Relaxed point defects in Sc2AsSe (R-3m)

Each is one defect in a periodic cell, named by the atoms that it adds and removes. Nearby atoms may have rearranged, and its site needn't be the most stable one. Unless it was free, the lattice is the bulk crystal's, which may come from another functional.

One Se vacancy (As12Sc24Se11), relaxed in r2SCAN:
47
Lattice="-7.7236 2.2296 -6.3519 -1.9309 -7.8036 -6.3519 7.7236 4.4592 25.4074" pbc="T T T"
Sc -5.796 -5.577 -7.853
Sc -7.728 -2.231 -7.853
Sc -5.783 -3.339 -4.87
Se -1.926 -5.582 -3.176
Se -3.862 -2.23 -3.176
Se -5.797 1.122 -3.176
Sc -3.871 -4.474 -1.499
Sc -5.811 -1.116 -1.499
Sc -1.94 -1.12 -1.482
As -1.937 -3.353 0.007
As -3.872 -0.002 0.007
Sc -3.888 -2.245 1.506
Sc 0.004 -2.228 1.501
Sc -1.928 1.118 1.501
Se -0.001 -4.469 3.171
Se -1.93 -1.114 3.179
Se -3.871 2.234 3.171
Sc -1.922 -3.346 4.857
Sc -3.859 0.009 4.857
Sc 0.007 0.004 4.879
As -3.848 -2.221 6.357
As -0.001 -2.22 6.374
As -1.923 1.109 6.374
As 1.927 1.113 6.375
Sc -1.952 -1.127 7.863
Sc 1.954 -1.129 7.858
Sc -0.001 2.257 7.858
Se 1.922 -3.33 9.528
Se -1.922 3.33 9.528
Sc 0.001 -2.257 11.197
Sc -1.954 1.129 11.197
Sc 1.952 1.127 11.193
As -1.927 -1.113 12.681
As 1.923 -1.109 12.681
As 0.001 2.22 12.681
As 3.848 2.221 12.699
Sc -0.007 -0.004 14.177
Sc 3.859 -0.009 14.199
Sc 1.922 3.346 14.199
Se 3.871 -2.234 15.885
Se 1.93 1.114 15.877
Se 0.001 4.469 15.885
Sc 3.888 2.245 17.55
As 3.872 0.002 19.049
As 1.937 3.353 19.049
Sc 5.811 1.116 20.555
Sc 3.871 4.474 20.555
